Relaxed structures from a DFT study of an O vacancy near the interface of amorphous Al2O3 on bixbyite In2O3(001)

They can include metastable forms and reference structures, such as a clean host or a free molecule. Learned potentials proposed many of the starting structures, and made any amorphous part.

A reaction's end (Al44In48O137), relaxed in r2SCAN:
229
Lattice="10.1571 0 0 0 10.1571 0 0 0 26.5713" pbc="T T T"
O 1.405 1.094 0.044
O 9.501 3.21 0.008
O 1.9 4.477 0.228
O 3.759 9.297 0.569
In 0.042 4.907 1.112
In 2.604 7.601 1.117
In 7.778 2.665 1.177
In 7.604 7.662 1.188
In 0.112 9.818 1.181
In 5.25 0.461 1.294
In 2.704 2.823 1.279
In 5.933 4.775 1.274
O 9.212 1.242 2.145
O 6.287 8.988 2.122
O 4.212 4.008 2.225
O 1.101 6.391 2.176
O 3.608 1.3 2.537
O 3.904 6.751 2.515
O 9.024 8.611 2.527
O 1.625 9.137 2.482
O 8.783 4.119 2.566
O 6.798 6.257 2.563
O 6.419 1.598 2.703
O 1.37 3.618 2.707
In 7.774 0.064 3.388
In 2.676 5.221 3.367
In 9.96 2.653 3.725
In 0.445 7.723 3.723
In 5.451 7.658 3.663
In 4.879 2.632 3.792
In 2.634 0.114 4.02
In 7.792 5.196 4.132
O 6.426 3.633 4.841
O 3.981 8.706 4.791
O 8.72 1.229 4.908
O 1.325 1.673 4.853
O 3.643 4.093 4.936
O 1.698 6.318 4.922
O 9.083 6.784 4.862
O 6.744 9.123 4.871
O 4.062 1.301 5.295
O 9.194 3.994 5.325
O 6.296 6.396 5.271
O 1.226 9.08 5.263
In 2.656 7.749 6.242
In 7.717 7.749 6.245
In 5.202 9.93 6.218
In 0.13 0.469 6.257
In 2.663 2.674 6.253
In 7.753 2.658 6.26
In 5.203 4.862 6.265
In 0.141 5.557 6.272
O 6.307 1.332 7.197
O 1.26 4.022 7.233
O 4.084 6.413 7.217
O 9.153 9.093 7.199
O 1.696 1.258 7.603
O 6.784 4.099 7.58
O 8.712 6.341 7.584
O 6.387 8.732 7.649
O 3.621 9.183 7.568
O 9.095 1.701 7.678
O 4.008 3.638 7.695
O 1.323 6.794 7.685
In 7.728 0.144 8.423
In 2.675 5.224 8.457
In 0.483 2.686 8.783
In 5.559 2.688 8.795
In 4.843 7.779 8.771
In 9.935 7.775 8.78
In 2.67 0.155 9.122
In 7.752 5.236 9.112
O 6.406 6.822 9.85
O 4.002 1.725 9.941
O 9.107 3.663 9.877
O 1.316 8.755 9.899
O 6.78 1.274 9.959
O 1.703 4.12 10
O 3.621 6.375 9.983
O 8.711 9.21 9.954
O 6.356 4.059 10.321
O 4.082 9.148 10.335
O 1.246 1.361 10.372
O 9.18 6.434 10.351
In 5.184 0.533 11.34
In 7.779 2.713 11.286
In 0.134 4.883 11.307
In 5.245 5.612 11.293
In 2.673 7.823 11.309
In 7.719 7.797 11.29
In 0.111 9.998 11.313
In 2.672 2.681 11.355
O 4.133 4.038 12.165
O 6.277 9.14 12.244
O 1.225 6.438 12.344
O 9.174 1.38 12.375
O 6.418 1.823 12.645
O 8.749 4.127 12.643
O 6.798 6.377 12.613
O 4.028 6.888 12.69
O 9.089 8.777 12.654
O 1.682 9.201 12.665
O 3.627 1.314 12.849
O 1.355 3.66 12.756
In 7.672 0.147 13.431
In 2.73 5.28 13.37
In 0.403 7.757 13.803
In 9.985 2.748 13.916
In 4.924 2.759 13.857
In 5.51 7.771 13.935
In 7.883 5.34 14.145
In 2.571 0.081 14.279
O 3.83 4.277 14.799
O 8.921 7.01 14.881
O 6.976 8.995 14.892
O 4.163 9.064 15.019
O 1.079 1.445 15.061
O 6.73 3.61 15.07
O 8.693 1.159 15.19
O 5.814 1.276 15.21
O 2.169 6.333 15.225
O 9.352 4.196 15.339
O 6.117 6.19 15.257
O 1.119 8.938 15.432
Al 7.269 2.043 15.768
Al 8.003 8.109 15.948
Al 4.789 0.171 16.091
Al 10.15 0.214 16.076
Al 6.054 4.78 16.245
O 3.358 1.207 16.255
Al 3.085 4.982 16.265
O 1.626 3.923 16.393
Al 1.724 7.362 16.635
Al 1.932 2.142 16.695
Al 0.084 4.826 16.705
O 9.154 9.097 16.909
O 4.652 4.145 17.094
O 0.168 6.557 17.177
O 7.484 4.92 17.381
O 7.066 7.646 17.358
O 0.639 1.141 17.5
O 7.337 2.115 17.532
O 2.901 6.183 17.621
O 5.594 9.946 17.588
O 1.511 8.557 17.984
O 9.802 4 18.312
Al 9.916 8.156 18.32
O 2.474 2.838 18.445
Al 8.043 3.519 18.4
Al 7.594 6.359 18.395
Al 4.192 3.261 18.528
Al 5.888 8.361 18.584
Al 6.557 0.874 18.682
O 4.177 8.064 19.009
Al 0.797 0.766 19.227
O 5.068 1.901 19.333
Al 1.13 3.64 19.349
Al 2.615 8.774 19.333
Al 3.399 6.286 19.385
O 6.239 6.668 19.424
O 8.938 6.976 19.402
O 4.325 4.622 19.626
O 6.892 9.485 19.571
O 9.811 9.572 19.561
O 2.499 0.339 19.679
O 6.983 3.987 19.711
O 7.822 1.549 19.997
O 0.342 2.238 20.148
O 1.937 4.91 20.281
O 2.108 7.379 20.273
Al 5.942 5.38 20.601
Al 8.333 9.864 20.601
Al 3.931 1.064 20.731
Al 6.486 2.633 20.825
O 4.261 6.301 21.198
Al 8.608 6.802 21.196
Al 3.656 4.3 21.382
Al 9.213 2.297 21.478
O 3.086 2.526 21.462
O 5.61 1.233 21.59
Al 1.701 6.239 21.642
O 7.351 5.697 21.709
O 8.05 8.417 21.722
O 5.436 3.98 21.767
O 3.669 9.636 21.75
O 9.231 0.579 21.971
O 10.085 6.159 21.965
O 7.687 2.898 22.141
Al 4.03 7.836 22.136
O 0.095 3.427 22.449
O 2.484 4.684 22.726
Al 1.778 2.888 22.774
O 2.459 7.402 22.855
O 1.535 1.026 23.007
Al 6.898 4.274 23.076
Al 3.068 0.187 23.245
O 5.375 8.061 23.166
Al 7.04 8.432 23.214
Al 6.006 1.306 23.28
Al 9.926 4.997 23.348
Al 0.031 0.136 23.382
O 4.264 1.312 23.88
O 7.049 10.14 23.904
O 0.234 8.656 23.985
O 8.386 4.763 24.122
O 6.062 5.528 24.059
O 6.215 2.805 24.216
O 7.994 7.534 24.396
O 0.806 5.898 24.529
Al 1.868 7.744 24.535
O 1.577 3.134 24.587
O 2.743 9.404 24.659
O 9.468 1.088 24.759
Al 4.646 2.675 25.017
Al 2.232 4.849 25.093
Al 4.771 5.948 25.124
Al 7.488 5.984 25.109
O 4.014 4.291 25.203
Al 7.942 0.36 25.41
O 3.156 6.638 25.389
Al 9.539 7.817 25.393
Al 0.399 2.255 25.596
Al 2.926 0.24 26.103
O 1.012 8.08 26.29
O 8.674 9.164 26.343
O 3.98 1.736 26.394
O 6.054 6.388 26.358
O 6.873 1.103 26.546
O 8.802 6.393 26.483

A reaction's end (Al44H2In48O137), relaxed in HSE06:
231
Lattice="10.1571 0 0 0 10.1571 0 0 0 26.5713" pbc="T T T"
O 6.878 1.106 0.017
O 1.397 1.067 0.068
O 9.479 3.159 0.063
O 1.874 4.401 0.235
O 3.745 9.271 0.594
In 0.055 4.85 1.164
In 2.592 7.588 1.156
In 7.619 7.628 1.215
In 0.102 9.81 1.22
In 5.247 0.421 1.314
In 7.754 2.62 1.314
In 2.7 2.776 1.307
In 5.892 4.769 1.41
O 6.289 8.946 2.13
O 9.209 1.212 2.214
O 1.103 6.358 2.201
O 4.156 3.97 2.287
O 3.9 6.717 2.545
O 1.608 9.112 2.51
O 3.605 1.261 2.561
O 8.805 4.103 2.623
O 6.815 6.262 2.62
O 9.024 8.587 2.558
O 1.363 3.581 2.732
O 6.395 1.514 2.77
In 7.775 0.018 3.436
In 2.665 5.188 3.405
In 5.449 7.639 3.69
In 0.44 7.69 3.749
In 4.869 2.594 3.828
In 9.968 2.628 3.778
In 2.63 0.086 4.048
In 7.793 5.17 4.177
O 3.978 8.681 4.814
O 8.723 1.2 4.945
O 1.327 1.641 4.887
O 6.422 3.605 4.864
O 1.69 6.293 4.945
O 9.085 6.755 4.895
O 6.736 9.085 4.901
O 3.64 4.061 4.976
O 4.055 1.27 5.323
O 6.294 6.366 5.304
O 1.226 9.052 5.282
O 9.187 3.968 5.366
In 5.198 9.903 6.243
In 0.13 0.438 6.285
In 2.665 2.645 6.287
In 7.748 2.628 6.286
In 5.199 4.835 6.29
In 0.14 5.532 6.301
In 2.654 7.722 6.264
In 7.712 7.719 6.274
O 6.306 1.304 7.216
O 4.076 6.388 7.237
O 9.148 9.066 7.218
O 1.262 3.997 7.256
O 1.692 1.234 7.626
O 6.779 4.071 7.599
O 8.712 6.317 7.607
O 3.62 9.155 7.586
O 9.096 1.671 7.699
O 4.008 3.616 7.722
O 1.319 6.767 7.701
O 6.383 8.711 7.668
In 7.726 0.121 8.439
In 2.674 5.202 8.475
In 0.479 2.664 8.801
In 5.559 2.666 8.813
In 4.84 7.754 8.786
In 9.935 7.752 8.797
In 2.67 0.132 9.139
In 7.75 5.212 9.128
O 9.106 3.645 9.889
O 6.403 6.796 9.858
O 1.315 8.736 9.909
O 6.779 1.259 9.967
O 4.003 1.698 9.955
O 1.696 4.099 10.01
O 3.621 6.357 9.993
O 8.713 9.186 9.959
O 6.358 4.04 10.332
O 4.079 9.128 10.343
O 1.249 1.341 10.382
O 9.179 6.412 10.36
In 5.185 0.513 11.346
In 7.776 2.696 11.295
In 0.134 4.866 11.316
In 5.245 5.592 11.301
In 2.675 7.804 11.318
In 7.718 7.776 11.293
In 0.112 9.981 11.315
In 2.673 2.665 11.362
O 4.128 4.024 12.168
O 6.286 9.126 12.236
O 9.171 1.363 12.374
O 1.23 6.419 12.355
O 6.416 1.801 12.645
O 8.751 4.11 12.644
O 6.798 6.359 12.61
O 9.092 8.765 12.645
O 4.03 6.867 12.693
O 1.683 9.184 12.662
O 1.355 3.645 12.756
O 3.628 1.3 12.851
In 7.676 0.13 13.423
In 2.733 5.262 13.376
In 0.397 7.748 13.792
In 4.921 2.735 13.858
In 9.988 2.73 13.912
In 5.516 7.752 13.932
In 7.884 5.319 14.144
In 2.573 0.058 14.276
O 3.832 4.254 14.796
O 8.922 6.991 14.86
O 6.984 8.973 14.872
O 1.075 1.419 15.049
O 4.177 9.06 14.997
O 6.731 3.591 15.066
O 8.69 1.141 15.181
O 5.812 1.268 15.213
O 6.125 6.167 15.244
O 2.175 6.301 15.229
O 9.355 4.173 15.327
O 1.12 8.913 15.415
Al 7.271 2.026 15.767
Al 8.009 8.088 15.93
Al -0.001 0.192 16.064
Al 4.79 0.157 16.084
O 3.351 1.18 16.236
Al 6.049 4.76 16.235
Al 3.082 4.955 16.264
O 1.623 3.895 16.387
Al 1.713 7.323 16.636
Al 1.932 2.117 16.688
Al 0.082 4.8 16.695
O 9.159 9.076 16.889
O 4.65 4.126 17.089
O 0.155 6.53 17.163
O 7.07 7.639 17.34
O 7.482 4.906 17.368
O 0.645 1.114 17.488
O 7.341 2.095 17.531
O 2.892 6.157 17.618
O 5.593 9.934 17.582
O 1.502 8.527 17.975
O 9.798 3.982 18.302
Al 9.907 8.146 18.308
O 2.475 2.816 18.435
Al 8.038 3.507 18.384
Al 7.59 6.35 18.374
Al 4.191 3.242 18.523
Al 5.886 8.348 18.569
Al 6.554 0.857 18.685
O 4.173 8.051 18.987
Al 0.795 0.748 19.217
O 5.061 1.881 19.331
Al 1.131 3.621 19.336
Al 2.614 8.758 19.316
Al 3.396 6.272 19.374
O 6.219 6.645 19.381
O 8.925 6.971 19.386
O 9.805 9.56 19.549
O 4.324 4.606 19.613
O 6.892 9.464 19.562
O 2.493 0.319 19.669
O 6.972 3.961 19.69
O 7.812 1.521 20.001
O 0.333 2.22 20.127
O 1.946 4.894 20.259
O 2.116 7.369 20.262
Al 5.927 5.36 20.559
Al 8.332 9.851 20.597
Al 3.922 1.047 20.735
Al 6.482 2.618 20.819
O 4.245 6.286 21.178
Al 8.61 6.796 21.18
Al 3.646 4.282 21.363
Al 9.212 2.282 21.467
O 3.082 2.508 21.459
O 5.602 1.223 21.588
Al 1.726 6.231 21.623
O 5.433 3.977 21.745
O 7.331 5.701 21.658
O 8.066 8.407 21.73
O 3.651 9.625 21.745
O 10.107 6.158 21.921
O 9.234 0.569 21.973
O 7.692 2.91 22.116
Al 4.031 7.824 22.12
O 0.11 3.408 22.42
O 2.475 4.662 22.704
Al 1.779 2.864 22.773
O 2.467 7.389 22.853
O 1.535 1.004 23.022
Al 6.902 4.313 23.009
O 5.392 8.082 23.109
Al 7.05 8.432 23.222
Al 3.058 0.148 23.253
Al 5.992 1.281 23.277
Al 9.988 4.997 23.293
Al 0.023 0.126 23.396
O 4.258 1.267 23.888
O 7.051 10.14 23.927
O 8.419 4.844 23.986
O 0.225 8.645 24.007
O 6.06 5.522 24.056
O 6.193 2.784 24.191
O 7.963 7.55 24.446
O 0.836 5.878 24.511
Al 1.866 7.694 24.544
O 1.55 3.121 24.583
O 2.739 9.369 24.673
O 9.465 1.083 24.774
Al 4.638 2.625 25.017
Al 2.229 4.818 25.113
Al 7.492 5.958 25.111
O 4.005 4.235 25.214
Al 4.776 5.873 25.158
Al 7.939 0.365 25.437
O 3.164 6.58 25.398
Al 9.529 7.826 25.419
Al 0.397 2.243 25.624
H 7.832 4.046 25.624
H 7.164 4.154 25.963
Al 2.914 0.203 26.116
O 1.02 8.044 26.304
O 3.972 1.696 26.406
O 6.044 6.288 26.4
O 8.687 9.176 26.381
O 8.803 6.39 26.494

A reaction's end (Al44H2In48O137), relaxed in HSE06:
231
Lattice="10.1571 0 0 0 10.1571 0 0 0 26.5713" pbc="T T T"
O 7.013 1.154 0.062
O 9.6 3.235 0.073
O 2.07 4.423 0.097
O 3.906 9.468 0.38
H 6.862 4.111 0.699
In 2.708 7.8 1.046
In 0.205 4.926 1.078
In 0.246 9.854 1.071
In 7.929 2.684 1.238
In 5.424 5.375 1.232
In 7.672 7.748 1.159
In 5.338 0.563 1.28
In 2.782 2.798 1.253
O 9.373 1.24 2.141
O 1.273 6.421 2.132
O 6.367 9.086 2.152
O 4.259 4.025 2.306
O 4.071 6.769 2.312
O 1.739 9.19 2.432
O 6.839 6.327 2.527
O 9.131 8.658 2.485
O 3.711 1.325 2.554
O 1.44 3.652 2.64
O 8.873 4.15 2.563
O 6.539 1.706 2.693
In 7.88 0.108 3.363
In 2.735 5.24 3.352
In 10.051 2.696 3.722
In 0.52 7.75 3.667
In 5.576 7.749 3.673
In 4.962 2.669 3.811
In 2.71 0.157 4.018
In 7.842 5.223 4.082
O 1.404 1.714 4.846
O 6.49 3.682 4.85
O 9.153 6.808 4.822
O 4.049 8.713 4.753
O 8.802 1.274 4.887
O 1.771 6.361 4.876
O 6.834 9.178 4.873
O 3.697 4.132 4.952
O 6.364 6.433 5.244
O 1.296 9.114 5.215
O 4.133 1.324 5.297
O 9.252 4.032 5.305
In 0.192 0.492 6.241
In 2.712 7.776 6.229
In 7.793 7.774 6.233
In 5.27 9.956 6.224
In 2.729 2.702 6.265
In 7.819 2.694 6.254
In 5.265 4.902 6.267
In 0.194 5.588 6.25
O 6.377 1.357 7.186
O 1.309 4.049 7.224
O 4.13 6.439 7.207
O 9.219 9.117 7.189
O 3.675 9.205 7.549
O 1.747 1.279 7.594
O 6.831 4.121 7.573
O 8.763 6.361 7.568
O 6.441 8.749 7.635
O 9.153 1.718 7.655
O 4.063 3.667 7.696
O 1.367 6.82 7.651
In 7.787 0.164 8.419
In 2.713 5.242 8.453
In 0.524 2.701 8.781
In 5.602 2.699 8.792
In 4.889 7.796 8.767
In 9.976 7.783 8.781
In 2.7 0.161 9.12
In 7.79 5.25 9.108
O 6.436 6.829 9.844
O 6.815 1.284 9.94
O 4.036 1.727 9.933
O 9.134 3.661 9.873
O 1.35 8.763 9.899
O 8.749 9.209 9.945
O 1.729 4.123 9.988
O 3.656 6.391 9.965
O 6.388 4.069 10.307
O 9.204 6.433 10.333
O 4.106 9.153 10.322
O 1.267 1.355 10.364
In 5.214 0.536 11.333
In 7.801 2.712 11.289
In 0.145 4.873 11.308
In 5.265 5.61 11.283
In 2.697 7.827 11.31
In 7.746 7.796 11.297
In 0.135 9.993 11.332
In 2.691 2.675 11.351
O 4.142 4.042 12.159
O 6.31 9.147 12.234
O 1.243 6.432 12.309
O 9.181 1.365 12.392
O 6.428 1.823 12.621
O 8.757 4.123 12.638
O 6.802 6.368 12.603
O 1.358 3.644 12.748
O 4.038 6.877 12.68
O 9.114 8.766 12.655
O 1.69 9.177 12.686
O 3.629 1.31 12.837
In 2.733 5.275 13.35
In 7.676 0.133 13.46
In 4.926 2.74 13.845
In 0.407 7.707 13.811
In 9.996 2.723 13.926
In 5.521 7.753 13.932
In 7.85 5.303 14.156
In 2.58 0.062 14.293
O 3.822 4.268 14.792
O 8.903 6.972 14.858
O 6.988 8.943 14.891
O 4.188 9.062 14.98
O 1.052 1.376 15.067
O 6.676 3.598 15.102
O 8.667 1.132 15.227
O 5.817 1.255 15.152
O 2.022 6.261 15.172
O 9.298 4.144 15.322
O 6.107 6.172 15.261
O 1.123 8.865 15.477
Al 7.24 2.028 15.797
Al 7.979 8.032 15.969
Al 4.817 0.152 16.075
Al 10.136 0.153 16.094
O 3.355 1.155 16.224
Al 2.998 4.899 16.228
Al 5.959 4.765 16.265
O 1.56 3.836 16.409
Al 1.608 7.316 16.62
Al 1.943 2.068 16.74
Al 0.004 4.759 16.706
O 9.137 9.032 16.912
O 4.563 4.111 17.142
O 0.069 6.486 17.177
O 7.345 4.927 17.442
O 7.057 7.612 17.42
O 0.688 1.014 17.52
O 2.8 6.146 17.503
O 5.727 10.025 17.521
O 7.265 2.135 17.56
O 1.421 8.391 18.126
O 9.667 3.882 18.248
Al 7.91 3.533 18.434
Al 9.808 8.067 18.354
O 2.453 2.811 18.486
Al 7.443 6.323 18.519
Al 5.881 8.417 18.559
Al 6.527 0.908 18.723
Al 4.154 3.321 18.678
O 4.19 8.256 18.675
Al 2.975 5.931 19.235
Al 0.774 0.621 19.253
Al 0.983 3.547 19.277
Al 2.707 8.713 19.298
O 5.02 1.905 19.455
O 8.848 6.906 19.471
O 6.147 6.723 19.588
O 6.819 9.516 19.617
O 9.717 9.488 19.593
O 4.217 4.751 19.699
O 2.463 0.246 19.796
O 6.871 3.97 19.774
O 1.52 5.086 19.905
O 7.774 1.549 20.049
O 0.298 2.112 20.087
O 2.526 7.281 20.367
Al 8.257 9.796 20.647
Al 5.78 5.367 20.721
Al 3.925 1.06 20.83
Al 6.434 2.593 20.946
Al 8.502 6.734 21.275
Al 9.114 2.21 21.386
Al 1.569 6.201 21.536
O 3.127 2.488 21.7
O 5.555 1.193 21.755
O 7.255 5.651 21.829
O 4.424 6.056 21.841
O 7.893 8.365 21.776
O 3.739 9.523 21.817
O 5.486 3.871 21.893
O 9.175 0.508 21.983
O 10.005 6.156 22.006
O 7.688 2.849 22.186
O 10.154 3.379 22.216
Al 3.927 7.71 22.203
Al 3.843 4.329 22.346
O 2.097 4.736 22.449
Al 1.626 2.847 22.652
O 2.309 7.394 22.811
O 1.472 1.014 23.056
Al 6.995 4.23 23.122
Al 2.971 0.087 23.219
Al 7.013 8.386 23.323
Al 10.124 0.133 23.412
Al 10.087 4.857 23.368
Al 5.816 1.214 23.485
O 5.288 7.89 23.518
O 0.164 8.666 24.008
O 6.969 10.066 24.02
O 8.494 4.713 24.141
O 4.168 0.988 24.163
O 3.686 4.04 24.175
O 6.209 2.726 24.291
O 1.15 3.419 24.384
O 6.102 5.325 24.365
O 8.008 7.445 24.412
Al 1.803 7.72 24.497
O 0.823 6.033 24.583
O 2.654 9.306 24.635
O 9.449 1.105 24.793
Al 5.035 6.668 24.846
Al 2.268 4.928 24.98
Al 4.82 3.205 25.223
Al 7.622 5.889 25.193
O 3.295 6.591 25.272
Al 7.959 0.359 25.444
Al 9.564 7.761 25.388
Al 0.406 2.314 25.548
Al 3.248 0.447 25.766
H 4.726 4.471 26.327
O 6.153 6.813 26.318
O 1.024 8.093 26.333
O 8.711 9.146 26.333
O 1.603 1.221 26.426
O 4.183 1.993 26.425
O 8.874 6.359 26.526

A reaction's end (Al44In48O137), relaxed in HSE06:
229
Lattice="10.1571 0 0 0 10.1571 0 0 0 26.5713" pbc="T T T"
O 9.501 3.203 0.027
O 1.398 1.09 0.052
O 1.889 4.448 0.231
O 3.748 9.301 0.589
In 0.053 4.89 1.134
In 7.783 2.655 1.189
In 2.585 7.624 1.153
In 7.628 7.661 1.218
In 0.102 9.841 1.203
In 5.252 0.45 1.301
In 2.725 2.829 1.293
In 5.959 4.761 1.29
O 6.289 8.974 2.126
O 9.207 1.25 2.172
O 4.226 4.016 2.235
O 1.092 6.391 2.188
O 3.612 1.303 2.548
O 9.024 8.627 2.55
O 1.607 9.15 2.498
O 8.801 4.123 2.586
O 6.8 6.256 2.572
O 3.876 6.77 2.553
O 6.409 1.577 2.717
O 1.388 3.618 2.722
In 7.77 0.071 3.41
In 2.678 5.223 3.385
In 9.968 2.661 3.742
In 0.443 7.724 3.738
In 5.449 7.66 3.672
In 4.884 2.633 3.8
In 2.637 0.121 4.033
In 7.795 5.196 4.143
O 6.43 3.636 4.849
O 3.985 8.717 4.802
O 8.727 1.237 4.919
O 1.327 1.675 4.865
O 3.65 4.093 4.944
O 1.693 6.324 4.931
O 9.083 6.783 4.872
O 6.742 9.124 4.88
O 4.065 1.307 5.302
O 9.193 4 5.338
O 6.299 6.398 5.274
O 1.231 9.085 5.268
In 2.658 7.753 6.248
In 5.203 9.934 6.226
In 0.133 0.472 6.265
In 2.669 2.677 6.263
In 7.756 2.662 6.268
In 5.206 4.866 6.27
In 0.142 5.561 6.282
In 7.717 7.752 6.252
O 6.314 1.334 7.201
O 1.266 4.027 7.239
O 4.083 6.416 7.22
O 9.153 9.098 7.202
O 1.698 1.264 7.609
O 6.783 4.102 7.583
O 8.715 6.348 7.589
O 3.625 9.184 7.574
O 9.101 1.703 7.681
O 4.013 3.645 7.699
O 1.323 6.796 7.686
O 6.387 8.739 7.651
In 7.731 0.149 8.424
In 2.677 5.23 8.459
In 0.485 2.692 8.787
In 5.563 2.693 8.797
In 4.845 7.782 8.772
In 9.938 7.779 8.782
In 2.672 0.159 9.126
In 7.755 5.239 9.114
O 6.406 6.822 9.848
O 4.008 1.726 9.943
O 9.11 3.67 9.879
O 1.317 8.762 9.899
O 8.715 9.212 9.947
O 6.783 1.285 9.954
O 1.701 4.125 9.998
O 3.624 6.384 9.98
O 6.362 4.065 10.318
O 9.183 6.437 10.347
O 4.081 9.154 10.333
O 1.252 1.366 10.37
In 5.188 0.538 11.335
In 7.779 2.72 11.285
In 0.138 4.89 11.306
In 5.247 5.616 11.29
In 2.677 7.828 11.309
In 7.72 7.801 11.283
In 0.114 10.006 11.305
In 2.677 2.69 11.352
O 4.131 4.048 12.162
O 6.288 9.15 12.23
O 9.172 1.385 12.369
O 1.232 6.442 12.352
O 6.419 1.824 12.638
O 8.754 4.132 12.636
O 6.8 6.381 12.602
O 9.092 8.788 12.636
O 1.357 3.667 12.748
O 4.032 6.889 12.685
O 1.683 9.206 12.655
O 3.629 1.321 12.843
In 7.677 0.149 13.422
In 2.738 5.284 13.373
In 0.395 7.772 13.786
In 9.992 2.75 13.905
In 4.923 2.753 13.853
In 5.519 7.771 13.925
In 7.885 5.338 14.137
In 2.575 0.078 14.271
O 3.835 4.271 14.793
O 8.923 7.009 14.855
O 6.986 8.988 14.871
O 1.074 1.436 15.047
O 4.179 9.079 14.989
O 6.733 3.609 15.066
O 8.69 1.157 15.181
O 5.814 1.285 15.211
O 6.132 6.186 15.242
O 2.186 6.318 15.232
O 9.355 4.19 15.323
O 1.12 8.93 15.413
Al 7.272 2.044 15.766
Al 8.004 8.099 15.933
Al 4.791 0.173 16.081
Al 10.155 0.205 16.063
O 3.352 1.197 16.231
Al 6.052 4.779 16.234
Al 3.084 4.97 16.264
O 1.624 3.909 16.384
Al 1.715 7.333 16.639
Al 1.933 2.131 16.685
Al 0.082 4.812 16.694
O 9.158 9.087 16.889
O 4.652 4.146 17.09
O 0.155 6.542 17.159
O 7.067 7.648 17.35
O 7.478 4.92 17.377
O 0.646 1.128 17.487
O 7.339 2.112 17.532
O 2.888 6.164 17.626
O 5.588 9.947 17.584
O 1.505 8.534 17.98
O 9.798 3.993 18.3
Al 9.908 8.158 18.307
O 2.475 2.832 18.435
Al 8.038 3.521 18.392
Al 7.592 6.361 18.387
Al 4.19 3.262 18.524
Al 5.886 8.361 18.579
Al 6.55 0.875 18.683
O 4.174 8.056 19
Al 0.797 0.764 19.217
O 5.063 1.901 19.329
Al 1.131 3.635 19.336
Al 2.613 8.765 19.325
Al 3.386 6.276 19.386
O 6.24 6.667 19.416
O 8.937 6.977 19.392
O 9.807 9.575 19.545
O 4.327 4.619 19.621
O 6.892 9.486 19.561
O 2.494 0.33 19.669
O 6.985 3.982 19.708
O 7.816 1.543 20.004
O 0.335 2.237 20.134
O 1.939 4.91 20.262
O 2.115 7.378 20.28
Al 5.94 5.379 20.593
Al 8.335 9.864 20.592
Al 3.92 1.065 20.733
Al 6.479 2.635 20.823
O 4.252 6.294 21.19
Al 8.609 6.8 21.186
Al 3.652 4.299 21.37
Al 9.204 2.291 21.47
O 3.078 2.527 21.458
O 5.598 1.239 21.587
Al 1.707 6.232 21.645
O 7.351 5.696 21.696
O 8.061 8.417 21.716
O 3.65 9.642 21.747
O 5.434 3.984 21.759
O 9.24 0.576 21.966
O 10.086 6.155 21.955
O 7.677 2.892 22.144
Al 4.022 7.837 22.12
O 0.085 3.424 22.44
O 2.473 4.681 22.705
Al 1.768 2.89 22.769
O 2.46 7.401 22.855
O 1.538 1.028 23.02
Al 6.894 4.285 23.067
O 5.386 8.088 23.111
Al 7.045 8.445 23.204
Al 3.069 0.182 23.251
Al 6.01 1.315 23.273
Al 9.926 4.996 23.341
Al 0.033 0.14 23.388
O 4.272 1.3 23.884
O 7.054 10.152 23.904
O 6.054 5.54 24.049
O 0.235 8.662 23.999
O 8.379 4.784 24.113
O 6.205 2.81 24.216
O 7.981 7.56 24.412
O 0.807 5.89 24.523
Al 1.871 7.731 24.541
O 1.56 3.141 24.579
O 2.747 9.399 24.667
O 9.468 1.091 24.765
Al 4.641 2.656 25.017
Al 2.223 4.845 25.101
Al 4.764 5.907 25.133
Al 7.479 6 25.105
O 4.003 4.265 25.204
Al 7.945 0.36 25.413
O 3.156 6.608 25.378
Al 9.54 7.83 25.406
Al 0.4 2.259 25.603
Al 2.916 0.234 26.112
O 1.025 8.066 26.294
O 3.975 1.727 26.401
O 6.045 6.332 26.365
O 8.691 9.179 26.364
O 8.791 6.412 26.49
O 6.879 1.092 26.56
